Relaxed structures from a DFT study of gaseous AuMe(CO); name: carbonyl(methyl)gold

They can include metastable forms and fragments. An ion may have rearranged or come apart. Learned potentials proposed many of the starting structures.

The neutral form of AuMe(CO) (1 Au, 2 C, 3 H and 1 O atoms, singlet), relaxed in ωB97X-D3(BJ):
7
pbc="F F F"
Au 0.128 -0.39 0.463
C -0.294 0.901 -1.073
H -1.344 1.206 -1.051
H -0.099 0.434 -2.042
H 0.32 1.804 -1.005
C 0.529 -1.623 1.931
O 0.76 -2.331 2.777

The cation of AuMe(CO) (1 Au, 2 C, 3 H and 1 O atoms, charge +1, doublet), relaxed in ωB97X-D3(BJ):
7
pbc="F F F"
Au 0.127 -0.348 0.436
C -0.349 0.951 -1.2
H -1.358 1.266 -0.931
H -0.264 0.266 -2.044
H 0.434 1.704 -1.105
C 0.581 -1.583 1.996
O 0.83 -2.256 2.849

The anion of AuMe(CO) (1 Au, 2 C, 3 H and 1 O atoms, charge -1, doublet), relaxed in ωB97X-D3(BJ):
7
pbc="F F F"
Au 0.597 0.126 -0.229
C -1.385 -0.245 0.339
H -1.498 -1.254 0.757
H -2.087 -0.161 -0.503
H -1.718 0.461 1.112
C 2.481 0.514 -0.93
O 3.611 0.56 -0.545
